Relaxed structures from a DFT study of P in place of N at the 180° domain wall on (21-30) in wurtzite AlN

They can include metastable forms and reference structures, such as a clean host or a free molecule. Learned potentials proposed many of the starting structures, and made any amorphous part.

The defect with the wall at one place (Al108N107P), relaxed in r2SCAN+rVV10:
216
Lattice="9.9454 0 0 0 8.2116 0 -0.0002 2.931 27.5021" pbc="T T T"
N 2.645 0.242 0.389
N 7.615 0.246 0.389
Al 4.558 0.254 0.393
Al 9.528 0.256 0.399
N 0.16 1.982 0.741
Al 2.074 1.97 0.737
N 5.128 1.985 0.729
Al 7.042 1.974 0.733
N 2.64 5.531 1.41
Al 4.56 5.534 1.417
N 7.61 5.533 1.411
Al 9.529 5.535 1.423
N 0.17 7.282 1.724
Al 2.056 7.275 1.714
N 5.143 7.282 1.721
Al 7.027 7.277 1.713
N 2.655 2.594 2.403
Al 4.543 2.591 2.396
N 7.626 2.594 2.401
Al 9.515 2.591 2.401
N 0.168 4.344 2.738
Al 2.058 4.349 2.73
N 5.14 4.344 2.736
Al 7.03 4.349 2.73
N 2.649 7.871 3.408
Al 4.545 7.872 3.413
N 7.622 7.872 3.408
Al 9.517 7.873 3.414
N 5.136 1.417 3.748
Al 7.032 1.416 3.75
N 0.163 1.417 3.751
Al 2.06 1.415 3.75
N 2.65 4.935 4.423
Al 4.545 4.934 4.426
N 7.622 4.935 4.423
Al 9.518 4.934 4.427
N 0.163 6.692 4.757
Al 2.061 6.694 4.756
N 5.136 6.692 4.757
Al 7.034 6.694 4.757
N 2.65 2.004 5.439
Al 4.548 2.003 5.439
N 7.622 2.005 5.439
Al 9.52 2.003 5.439
N 0.164 3.762 5.772
Al 2.059 3.763 5.769
N 5.136 3.762 5.773
Al 7.031 3.763 5.77
N 2.65 7.279 6.447
Al 4.546 7.281 6.447
N 7.622 7.279 6.448
Al 9.519 7.281 6.446
N 0.163 0.825 6.784
Al 2.058 0.824 6.781
N 5.136 0.825 6.787
Al 7.031 0.824 6.782
Al 4.545 4.347 7.466
Al 9.517 4.347 7.464
N 2.655 4.353 7.459
N 7.627 4.353 7.461
N 0.167 6.102 7.794
Al 2.057 6.104 7.8
N 5.14 6.102 7.796
Al 7.029 6.105 7.802
N 2.658 1.415 8.47
Al 4.542 1.421 8.481
N 7.628 1.416 8.473
Al 9.514 1.421 8.476
N 0.155 3.164 8.781
Al 2.074 3.162 8.775
N 5.125 3.165 8.787
Al 7.044 3.163 8.779
N 2.644 6.709 9.466
Al 4.558 6.722 9.465
N 7.614 6.711 9.469
Al 9.528 6.722 9.461
Al 2.073 8.439 9.793
Al 7.042 8.442 9.799
N 0.16 8.451 9.792
N 5.128 8.452 9.804
Al 0.257 3.775 10.553
N 2.171 3.763 10.552
Al 5.229 3.775 10.562
N 7.142 3.765 10.555
Al 2.744 5.491 10.894
N 4.658 5.505 10.893
Al 7.715 5.493 10.897
N 9.63 5.503 10.886
Al 0.253 9.057 11.56
N 2.174 9.052 11.566
Al 5.227 9.054 11.58
N 7.144 9.053 11.573
Al 2.759 2.583 11.876
N 4.643 2.589 11.889
Al 7.729 2.585 11.88
N 9.615 2.591 11.877
Al 0.27 6.108 12.55
N 2.16 6.111 12.562
Al 5.244 6.108 12.561
N 7.132 6.11 12.568
Al 2.759 7.867 12.882
N 4.647 7.862 12.897
Al 7.724 7.867 12.891
N 9.613 7.861 12.861
Al 0.269 3.186 13.565
N 2.166 3.177 13.573
Al 5.241 3.178 13.583
N 7.136 3.18 13.577
Al 2.752 4.934 13.916
N 4.651 4.936 13.918
Al 7.729 4.936 13.923
N 9.625 4.94 13.91
Al 0.266 8.459 14.527
N 2.162 8.452 14.573
Al 5.246 8.451 14.588
N 7.135 8.452 14.586
Al 2.756 1.996 14.92
N 4.652 1.996 14.931
Al 7.72 1.999 14.925
N 9.62 1.992 14.891
Al 0.258 5.531 15.61
N 2.157 5.521 15.609
Al 5.25 5.518 15.608
N 7.146 5.521 15.62
Al 2.77 7.274 15.913
N 4.647 7.272 15.925
N 9.619 7.31 15.87
Al 7.713 7.29 15.957
Al 0.261 2.588 16.566
N 2.159 2.58 16.611
Al 5.248 2.583 16.624
N 7.138 2.579 16.623
Al 2.77 4.332 16.937
N 4.647 4.338 16.944
N 9.617 4.308 16.921
Al 7.713 4.341 16.982
Al 0.368 8.018 17.451
N 2.239 7.892 17.606
Al 5.157 7.883 17.629
N 7.036 7.886 17.617
Al 7.715 9.609 17.983
Al 2.767 9.653 17.992
N 4.646 9.655 18
N 9.625 9.68 17.95
Al 0.362 4.661 18.625
N 2.236 4.86 18.662
Al 5.158 4.889 18.669
N 7.038 4.87 18.666
Al 2.688 6.683 19.018
N 4.633 6.687 19.018
Al 7.376 6.683 19.019
P 9.598 6.687 19.025
Al 0.253 10.13 19.711
N 2.154 10.18 19.699
Al 5.254 10.199 19.701
N 7.15 10.182 19.695
Al 7.721 3.744 20.025
Al 2.764 3.721 20.061
N 4.646 3.733 20.061
N 9.624 3.667 20.054
N 2.239 7.281 20.78
Al 5.157 7.278 20.755
N 7.035 7.28 20.767
Al 0.368 7.339 20.983
Al 7.713 9.015 21.071
Al 2.771 9.055 21.08
N 4.648 9.058 21.072
N 9.617 9.056 21.144
Al 0.256 4.337 21.736
N 2.157 4.333 21.738
Al 5.25 4.332 21.742
N 7.149 4.338 21.728
Al 2.77 6.075 22.117
N 4.647 6.077 22.107
Al 7.716 6.106 22.08
N 9.62 6.086 22.172
N 2.163 9.628 22.774
Al 5.244 9.625 22.768
N 7.138 9.625 22.767
Al 0.263 9.657 22.811
Al 2.755 3.174 23.103
N 4.653 3.172 23.103
Al 7.729 3.175 23.095
N 9.622 3.192 23.121
Al 0.264 6.681 23.842
N 2.162 6.683 23.796
Al 5.245 6.686 23.785
N 7.139 6.686 23.785
Al 2.757 8.444 24.118
N 4.652 8.445 24.116
Al 7.727 8.446 24.116
N 9.626 8.45 24.14
Al 0.269 3.766 24.813
N 2.161 3.765 24.795
Al 5.243 3.757 24.798
N 7.132 3.763 24.79
Al 2.761 5.513 25.15
N 4.649 5.511 25.138
Al 7.727 5.514 25.143
N 9.614 5.508 25.173
Al 0.274 9.045 25.832
N 2.159 9.036 25.811
Al 5.245 9.042 25.815
N 7.13 9.037 25.809
Al 2.743 10.785 26.114
N 4.661 10.787 26.12
Al 7.714 10.786 26.112
N 9.635 10.788 26.128
Al 0.257 6.134 26.826
N 2.172 6.121 26.814
Al 5.23 6.134 26.805
N 7.141 6.123 26.809
Al 2.745 7.852 27.139
N 4.657 7.864 27.141
Al 7.715 7.853 27.139
N 9.63 7.864 27.152

The defect with the wall at one place (Al108N107P), relaxed in r2SCAN+rVV10:
216
Lattice="9.9454 0 0 0 8.2116 0 -0.0002 2.931 27.5021" pbc="T T T"
N 2.644 0.245 0.362
N 7.615 0.244 0.359
Al 4.557 0.255 0.368
Al 9.529 0.256 0.359
N 0.156 1.984 0.693
Al 2.071 1.974 0.703
N 5.128 1.986 0.7
Al 7.042 1.972 0.7
N 2.642 5.534 1.379
Al 4.559 5.534 1.387
N 7.612 5.533 1.373
Al 9.533 5.538 1.367
N 0.171 7.284 1.684
Al 2.057 7.278 1.686
N 5.143 7.282 1.696
Al 7.027 7.276 1.683
N 2.654 2.591 2.374
Al 4.542 2.589 2.367
N 7.626 2.592 2.369
Al 9.516 2.589 2.357
N 0.173 4.342 2.667
Al 2.062 4.348 2.697
N 5.139 4.343 2.704
Al 7.027 4.348 2.689
N 2.65 7.873 3.384
Al 4.545 7.871 3.39
N 7.621 7.87 3.38
Al 9.517 7.879 3.372
N 0.161 1.421 3.717
Al 2.057 1.417 3.729
N 5.136 1.417 3.724
Al 7.035 1.415 3.722
Al 9.52 4.939 4.333
N 2.651 4.932 4.392
Al 4.541 4.932 4.394
N 7.624 4.933 4.38
N 0.166 6.685 4.698
Al 2.066 6.692 4.731
N 5.134 6.688 4.737
Al 7.03 6.688 4.726
N 2.64 2.002 5.426
Al 4.536 1.999 5.415
N 7.629 2.002 5.416
Al 9.528 2.012 5.416
N 0.167 3.791 5.677
N 5.14 3.753 5.732
Al 7.016 3.756 5.72
Al 2.073 3.771 5.764
N 2.648 7.271 6.429
Al 4.538 7.276 6.431
N 7.627 7.272 6.418
Al 9.525 7.281 6.373
N 0.169 0.788 6.727
Al 7.016 0.813 6.744
Al 2.073 0.822 6.789
N 5.139 0.819 6.75
Al 9.418 4.499 7.257
N 2.75 4.367 7.423
Al 4.629 4.364 7.436
N 7.547 4.373 7.413
Al 2.071 6.09 7.789
N 5.14 6.136 7.807
Al 7.019 6.134 7.799
N 0.161 6.161 7.756
Al 9.424 1.142 8.432
N 7.55 1.341 8.468
N 2.748 1.351 8.473
Al 4.629 1.37 8.476
P 0.189 3.168 8.832
Al 2.41 3.164 8.825
N 5.154 3.168 8.825
Al 7.099 3.164 8.825
Al 9.533 6.611 9.517
N 2.636 6.663 9.501
Al 4.532 6.68 9.508
N 7.632 6.66 9.506
Al 2.065 8.437 9.831
N 0.162 8.36 9.861
N 5.141 8.425 9.868
Al 7.022 8.413 9.867
N 2.751 3.761 10.573
Al 4.629 3.759 10.561
N 7.547 3.762 10.586
Al 9.418 3.82 10.789
Al 2.073 5.496 10.877
N 5.138 5.538 10.878
Al 7.015 5.536 10.886
N 0.169 5.537 10.951
N 2.637 9.031 11.535
Al 4.536 9.024 11.549
N 7.629 9.026 11.545
Al 9.53 9.029 11.543
Al 2.07 2.587 11.887
N 5.139 2.558 11.913
Al 7.016 2.556 11.923
N 0.166 2.567 11.978
N 2.648 6.106 12.574
Al 4.543 6.106 12.575
N 7.623 6.109 12.581
Al 9.523 6.138 12.618
N 0.164 7.885 12.928
Al 2.057 7.867 12.902
N 5.134 7.865 12.909
Al 7.031 7.867 12.91
N 2.647 3.167 13.591
Al 4.541 3.167 13.591
N 7.624 3.165 13.602
Al 9.522 3.162 13.648
N 0.16 4.931 13.947
Al 2.059 4.927 13.923
N 5.134 4.926 13.923
Al 7.029 4.925 13.925
Al 4.543 8.449 14.605
N 2.654 8.456 14.596
N 7.625 8.457 14.602
Al 9.517 8.458 14.619
Al 2.059 1.995 14.95
N 5.138 1.992 14.944
N 0.172 1.989 14.98
Al 7.025 1.994 14.956
N 2.656 5.519 15.616
Al 4.541 5.523 15.621
N 7.627 5.517 15.618
Al 9.512 5.526 15.638
N 0.151 7.269 15.935
Al 2.072 7.267 15.919
N 5.125 7.268 15.926
Al 7.043 7.266 15.92
N 2.645 2.604 16.615
Al 4.556 2.615 16.611
N 7.614 2.602 16.62
Al 9.529 2.615 16.633
Al 2.071 4.334 16.945
N 5.129 4.345 16.948
Al 7.041 4.333 16.946
N 0.156 4.345 16.959
Al 0.258 7.88 17.708
N 2.171 7.869 17.697
Al 5.228 7.878 17.702
N 7.141 7.866 17.698
Al 2.744 9.598 18.041
N 4.659 9.608 18.038
Al 7.712 9.594 18.046
N 9.626 9.605 18.05
Al 0.257 4.947 18.732
N 2.176 4.945 18.72
Al 5.226 4.946 18.726
N 7.146 4.943 18.719
Al 2.759 6.689 19.022
N 4.644 6.694 19.03
Al 7.731 6.687 19.022
N 9.616 6.693 19.033
Al 0.271 10.215 19.709
N 2.16 10.218 19.709
Al 5.242 10.215 19.704
N 7.131 10.217 19.712
Al 2.756 3.761 20.039
N 4.646 3.756 20.044
Al 7.728 3.761 20.039
N 9.618 3.756 20.047
Al 0.269 7.285 20.723
N 2.164 7.283 20.717
Al 5.242 7.284 20.721
N 7.137 7.283 20.717
Al 2.754 9.039 21.058
N 4.65 9.04 21.057
Al 7.726 9.039 21.059
N 9.623 9.04 21.059
Al 0.268 4.346 21.736
N 2.163 4.347 21.732
Al 5.24 4.346 21.735
N 7.136 4.347 21.732
Al 2.752 6.106 22.065
N 4.65 6.104 22.065
Al 7.725 6.105 22.065
N 9.623 6.104 22.066
Al 0.266 9.627 22.748
N 2.164 9.628 22.748
Al 5.238 9.626 22.748
N 7.136 9.628 22.747
Al 2.754 3.175 23.079
N 4.649 3.174 23.082
Al 7.727 3.175 23.078
N 9.622 3.173 23.081
Al 0.267 6.693 23.755
N 2.164 6.691 23.757
Al 5.24 6.692 23.755
N 7.136 6.691 23.756
Al 2.755 8.448 24.091
N 4.65 8.449 24.095
Al 7.728 8.447 24.089
N 9.623 8.448 24.093
Al 0.269 3.759 24.773
N 2.159 3.765 24.769
Al 5.241 3.759 24.775
N 7.131 3.765 24.767
Al 2.757 5.517 25.11
N 4.646 5.514 25.105
Al 7.729 5.516 25.109
N 9.619 5.514 25.103
Al 0.272 9.045 25.784
N 2.157 9.039 25.782
Al 5.243 9.044 25.789
N 7.128 9.039 25.779
Al 2.741 10.787 26.088
N 4.661 10.788 26.095
Al 7.712 10.786 26.084
N 9.631 10.787 26.09
Al 0.258 6.134 26.77
N 2.172 6.123 26.777
Al 5.228 6.134 26.773
N 7.142 6.12 26.775
Al 2.744 7.854 27.108
N 4.657 7.864 27.113
Al 7.713 7.851 27.102
N 9.626 7.863 27.1

The defect with the wall at one place (Al108N107P), relaxed in r2SCAN+rVV10:
216
Lattice="9.9454 0 0 0 8.2116 0 -0.0002 2.931 27.5021" pbc="T T T"
N 2.643 0.245 0.375
N 7.614 0.246 0.375
Al 4.557 0.256 0.38
Al 9.528 0.257 0.381
N 0.156 1.986 0.713
Al 2.07 1.974 0.716
N 5.128 1.986 0.713
Al 7.042 1.974 0.716
N 2.639 5.532 1.394
Al 4.558 5.533 1.402
N 7.611 5.532 1.394
Al 9.53 5.534 1.401
N 0.169 7.281 1.703
Al 2.055 7.276 1.696
N 5.142 7.281 1.706
Al 7.026 7.276 1.697
N 2.653 2.594 2.384
Al 4.542 2.592 2.379
N 7.625 2.595 2.384
Al 9.514 2.592 2.377
N 0.167 4.343 2.718
Al 2.057 4.349 2.714
N 5.139 4.344 2.721
Al 7.029 4.349 2.714
N 2.649 7.872 3.39
Al 4.544 7.873 3.396
N 7.62 7.872 3.391
Al 9.516 7.873 3.391
N 0.162 1.417 3.728
Al 2.059 1.415 3.732
N 5.135 1.417 3.733
Al 7.031 1.416 3.733
N 2.649 4.934 4.408
Al 4.545 4.933 4.412
N 7.621 4.935 4.408
Al 9.517 4.933 4.407
N 0.163 6.693 4.73
Al 2.061 6.694 4.737
N 5.135 6.693 4.739
Al 7.032 6.694 4.738
N 2.65 2.003 5.421
Al 4.547 2.002 5.425
N 7.621 2.004 5.423
Al 9.519 2.003 5.418
N 0.164 3.76 5.753
Al 2.059 3.761 5.754
N 5.135 3.761 5.759
Al 7.03 3.762 5.756
N 2.649 7.28 6.427
Al 4.545 7.282 6.428
N 7.621 7.281 6.428
Al 9.517 7.284 6.413
N 0.162 0.827 6.764
Al 2.059 0.825 6.765
N 5.134 0.826 6.776
Al 7.03 0.825 6.77
N 2.654 4.347 7.447
Al 9.517 4.345 7.445
N 7.627 4.352 7.446
Al 4.545 4.343 7.455
N 0.167 6.101 7.748
Al 2.057 6.102 7.776
N 5.137 6.101 7.773
Al 7.023 6.104 7.779
N 2.658 1.416 8.458
Al 4.544 1.423 8.473
N 7.629 1.414 8.463
Al 9.514 1.424 8.457
N 0.149 3.166 8.772
Al 2.065 3.161 8.767
N 5.135 3.165 8.779
Al 7.056 3.165 8.774
N 2.649 6.702 9.44
Al 4.565 6.721 9.442
N 7.597 6.713 9.446
Al 9.504 6.727 9.392
N 0.164 8.437 9.759
Al 2.08 8.429 9.775
Al 7.038 8.443 9.793
N 5.124 8.451 9.8
Al 0.245 3.78 10.554
N 2.16 3.757 10.551
Al 5.246 3.771 10.555
N 7.158 3.765 10.557
N 9.635 5.532 10.806
Al 2.768 5.477 10.858
N 4.659 5.496 10.864
Al 7.709 5.507 10.897
Al 0.241 9.051 11.518
N 2.165 9.037 11.555
Al 5.236 9.048 11.582
N 7.146 9.041 11.572
Al 2.773 2.563 11.849
N 9.607 2.55 11.844
N 4.641 2.58 11.866
Al 7.716 2.579 11.897
Al 0.376 6.263 12.357
N 2.238 6.135 12.525
Al 5.163 6.126 12.544
N 7.036 6.132 12.535
Al 2.768 7.893 12.908
N 4.642 7.891 12.925
Al 7.718 7.851 12.9
N 9.62 7.915 12.871
Al 0.365 2.908 13.549
N 2.239 3.1 13.58
Al 5.157 3.134 13.594
N 7.037 3.114 13.586
Al 2.687 4.923 13.939
N 4.633 4.931 13.938
Al 7.379 4.925 13.939
P 9.6 4.935 13.939
Al 0.254 8.369 14.632
N 2.154 8.418 14.618
Al 5.255 8.438 14.625
N 7.15 8.421 14.616
Al 7.72 1.985 14.943
N 9.624 1.908 14.973
Al 2.763 1.96 14.979
N 4.646 1.973 14.982
N 2.239 5.521 15.7
Al 5.158 5.518 15.675
N 7.035 5.521 15.687
Al 0.368 5.578 15.9
Al 2.77 7.295 16
N 4.647 7.297 15.992
Al 7.713 7.256 15.991
N 9.617 7.296 16.064
N 7.15 2.578 16.649
Al 0.256 2.577 16.656
N 2.157 2.573 16.659
Al 5.25 2.572 16.663
Al 2.77 4.315 17.036
N 4.647 4.317 17.027
Al 7.715 4.346 17
N 9.62 4.327 17.091
Al 0.264 7.897 17.729
N 2.163 7.868 17.693
Al 5.244 7.865 17.687
N 7.137 7.865 17.686
Al 2.754 9.625 18.027
N 4.652 9.623 18.024
Al 7.728 9.625 18.018
N 9.621 9.643 18.042
N 2.162 4.927 18.715
Al 5.245 4.926 18.706
N 7.138 4.929 18.704
Al 0.263 4.922 18.762
Al 2.754 6.689 19.042
N 4.651 6.687 19.035
Al 7.725 6.69 19.04
N 9.625 6.692 19.058
Al 0.266 10.219 19.729
N 2.165 10.213 19.719
Al 5.24 10.21 19.715
N 7.136 10.211 19.712
Al 2.758 3.756 20.065
N 4.652 3.756 20.058
Al 7.723 3.757 20.058
N 9.618 3.753 20.093
Al 0.268 7.281 20.745
N 2.165 7.279 20.733
Al 5.239 7.277 20.728
N 7.136 7.278 20.731
Al 2.754 9.037 21.069
N 4.651 9.036 21.067
Al 7.725 9.038 21.066
N 9.623 9.038 21.075
Al 5.24 4.345 21.747
N 7.134 4.347 21.748
Al 0.267 4.346 21.767
N 2.164 4.347 21.752
Al 2.755 6.105 22.084
N 4.65 6.104 22.08
Al 7.725 6.104 22.083
N 9.622 6.104 22.091
Al 0.265 9.625 22.766
N 2.164 9.626 22.761
Al 5.239 9.624 22.759
N 7.136 9.626 22.758
Al 2.756 3.172 23.097
N 4.65 3.171 23.096
Al 7.726 3.173 23.094
N 9.621 3.17 23.107
Al 0.267 6.693 23.776
N 2.164 6.691 23.774
Al 5.24 6.692 23.77
N 7.136 6.691 23.772
Al 2.755 8.447 24.106
N 4.651 8.448 24.109
Al 7.727 8.447 24.105
N 9.623 8.449 24.114
Al 0.269 3.758 24.796
N 2.159 3.764 24.785
Al 5.241 3.758 24.789
N 7.131 3.764 24.784
Al 2.757 5.516 25.126
N 4.646 5.513 25.119
Al 7.729 5.516 25.125
N 9.618 5.513 25.123
Al 0.271 9.044 25.807
N 2.157 9.038 25.797
Al 5.244 9.044 25.805
N 7.129 9.038 25.796
Al 2.741 10.786 26.102
N 4.66 10.787 26.109
Al 7.713 10.786 26.102
N 9.632 10.787 26.112
Al 0.256 6.135 26.789
N 2.171 6.122 26.791
Al 5.229 6.134 26.787
N 7.142 6.122 26.791
Al 2.743 7.852 27.123
N 4.656 7.863 27.128
Al 7.714 7.852 27.122
N 9.628 7.863 27.128

The defect with the wall at one place (Al108N107P), relaxed in r2SCAN+rVV10:
216
Lattice="9.9454 0 0 0 8.2116 0 -0.0002 2.931 27.5021" pbc="T T T"
N 2.644 0.246 0.374
N 7.616 0.246 0.376
Al 4.558 0.256 0.38
Al 9.529 0.257 0.381
N 0.157 1.986 0.712
Al 2.071 1.974 0.714
N 5.129 1.986 0.712
Al 7.043 1.975 0.716
N 2.641 5.532 1.393
Al 4.56 5.533 1.401
N 7.613 5.532 1.395
Al 9.532 5.534 1.402
N 0.171 7.281 1.703
Al 2.056 7.276 1.695
N 5.144 7.281 1.704
Al 7.028 7.276 1.698
N 2.655 2.595 2.381
Al 4.544 2.592 2.377
N 7.627 2.595 2.384
Al 9.516 2.593 2.376
N 0.169 4.344 2.719
Al 2.059 4.349 2.712
N 5.142 4.344 2.72
Al 7.032 4.35 2.716
N 2.651 7.871 3.387
Al 4.546 7.872 3.395
N 7.623 7.871 3.392
Al 9.518 7.873 3.391
N 0.165 1.417 3.726
Al 2.062 1.415 3.728
N 5.138 1.417 3.729
Al 7.034 1.416 3.732
N 2.652 4.934 4.406
Al 4.548 4.934 4.41
N 7.624 4.935 4.411
Al 9.52 4.934 4.408
N 0.165 6.694 4.731
Al 2.063 6.694 4.733
N 5.139 6.693 4.739
Al 7.036 6.695 4.742
N 2.654 2.003 5.415
Al 4.55 2.001 5.42
N 7.624 2.004 5.421
Al 9.521 2.003 5.414
N 0.167 3.758 5.753
Al 2.063 3.759 5.753
N 5.139 3.758 5.757
Al 7.035 3.761 5.761
N 2.654 7.282 6.422
Al 4.552 7.28 6.429
N 7.624 7.284 6.435
Al 9.521 7.285 6.418
N 0.166 0.831 6.761
Al 2.063 0.827 6.76
N 5.14 0.827 6.77
Al 7.034 0.831 6.771
N 2.653 4.342 7.444
Al 4.551 4.344 7.446
Al 9.522 4.345 7.44
N 7.626 4.345 7.452
N 0.164 6.103 7.75
Al 2.06 6.101 7.76
N 5.144 6.102 7.775
Al 7.036 6.102 7.781
N 2.66 1.417 8.45
Al 4.552 1.411 8.465
N 7.63 1.421 8.466
Al 9.518 1.419 8.454
N 0.163 3.171 8.799
Al 2.052 3.163 8.792
N 5.151 3.166 8.794
Al 7.042 3.177 8.817
N 2.675 6.697 9.436
Al 9.515 6.696 9.433
Al 4.55 6.703 9.461
N 7.626 6.687 9.483
N 0.163 8.431 9.751
Al 2.083 8.432 9.762
N 5.131 8.442 9.792
Al 7.052 8.442 9.79
N 2.648 3.747 10.459
Al 4.559 3.771 10.459
N 7.616 3.796 10.495
Al 9.537 3.808 10.48
N 0.227 5.539 10.72
Al 2.141 5.493 10.755
N 5.082 5.512 10.795
Al 7 5.519 10.823
Al 0.242 9.049 11.508
N 2.16 9.023 11.547
Al 5.243 9.047 11.574
N 7.147 9.039 11.569
Al 2.763 2.53 11.881
N 9.625 2.535 11.861
N 4.656 2.559 11.888
Al 7.704 2.567 11.926
Al 0.367 6.274 12.411
N 2.269 6.126 12.533
Al 5.113 6.13 12.578
N 7.013 6.148 12.585
Al 7.713 7.846 12.902
Al 2.768 7.886 12.904
N 4.633 7.901 12.925
N 9.613 7.92 12.873
Al 0.364 2.903 13.544
N 2.23 3.099 13.582
Al 5.159 3.13 13.591
N 7.032 3.12 13.593
Al 2.688 4.918 13.935
N 4.621 4.919 13.947
Al 7.368 4.932 13.944
P 9.583 4.921 13.941
Al 0.249 8.376 14.636
N 2.148 8.418 14.615
Al 5.253 8.443 14.625
N 7.148 8.428 14.618
Al 7.718 1.988 14.949
N 9.621 1.912 14.976
Al 2.761 1.958 14.983
N 4.642 1.974 14.985
N 2.232 5.519 15.697
Al 5.153 5.517 15.68
N 7.029 5.522 15.694
Al 0.363 5.58 15.897
Al 2.765 7.294 15.997
N 4.643 7.298 15.991
Al 7.707 7.259 15.992
N 9.612 7.297 16.063
Al 0.253 2.579 16.658
N 2.153 2.573 16.66
Al 5.246 2.574 16.665
N 7.145 2.581 16.653
Al 2.764 4.316 17.036
N 4.641 4.318 17.03
Al 7.711 4.349 17.003
N 9.616 4.329 17.09
Al 0.26 7.898 17.729
N 2.159 7.868 17.692
Al 5.24 7.866 17.686
N 7.133 7.867 17.688
Al 2.751 9.625 18.027
N 4.649 9.623 18.025
Al 7.724 9.627 18.02
N 9.618 9.644 18.043
N 2.158 4.928 18.716
Al 5.242 4.927 18.708
N 7.135 4.93 18.707
Al 0.26 4.923 18.761
Al 2.751 6.689 19.041
N 4.647 6.688 19.035
Al 7.722 6.692 19.04
N 9.622 6.693 19.058
Al 0.264 10.219 19.73
N 2.162 10.214 19.719
Al 5.237 10.21 19.716
N 7.133 10.212 19.714
Al 2.755 3.757 20.065
N 4.649 3.756 20.06
Al 7.72 3.758 20.06
N 9.615 3.754 20.093
Al 0.266 7.282 20.745
N 2.163 7.279 20.733
Al 5.237 7.278 20.728
N 7.133 7.28 20.732
Al 2.752 9.038 21.07
N 4.648 9.036 21.067
Al 7.723 9.038 21.067
N 9.621 9.039 21.076
Al 5.238 4.345 21.748
N 7.133 4.347 21.749
Al 0.266 4.346 21.767
N 2.162 4.348 21.752
Al 2.753 6.106 22.084
N 4.649 6.104 22.08
Al 7.723 6.105 22.083
N 9.621 6.105 22.091
Al 0.264 9.626 22.766
N 2.163 9.626 22.761
Al 5.237 9.624 22.759
N 7.135 9.626 22.759
Al 2.755 3.172 23.096
N 4.649 3.172 23.096
Al 7.725 3.173 23.095
N 9.62 3.171 23.107
Al 0.266 6.694 23.776
N 2.163 6.691 23.773
Al 5.239 6.693 23.769
N 7.135 6.691 23.773
Al 2.755 8.448 24.106
N 4.65 8.449 24.109
Al 7.727 8.448 24.105
N 9.622 8.449 24.114
Al 0.269 3.759 24.796
N 2.159 3.764 24.785
Al 5.241 3.758 24.789
N 7.131 3.764 24.784
Al 2.757 5.516 25.125
N 4.646 5.514 25.119
Al 7.729 5.516 25.125
N 9.618 5.514 25.123
Al 0.271 9.044 25.807
N 2.157 9.039 25.797
Al 5.244 9.044 25.804
N 7.129 9.039 25.797
Al 2.742 10.786 26.101
N 4.66 10.787 26.108
Al 7.713 10.786 26.102
N 9.632 10.787 26.112
Al 0.257 6.135 26.788
N 2.171 6.123 26.79
Al 5.229 6.134 26.786
N 7.143 6.123 26.791
Al 2.744 7.852 27.122
N 4.657 7.863 27.127
Al 7.715 7.853 27.123
N 9.629 7.863 27.128
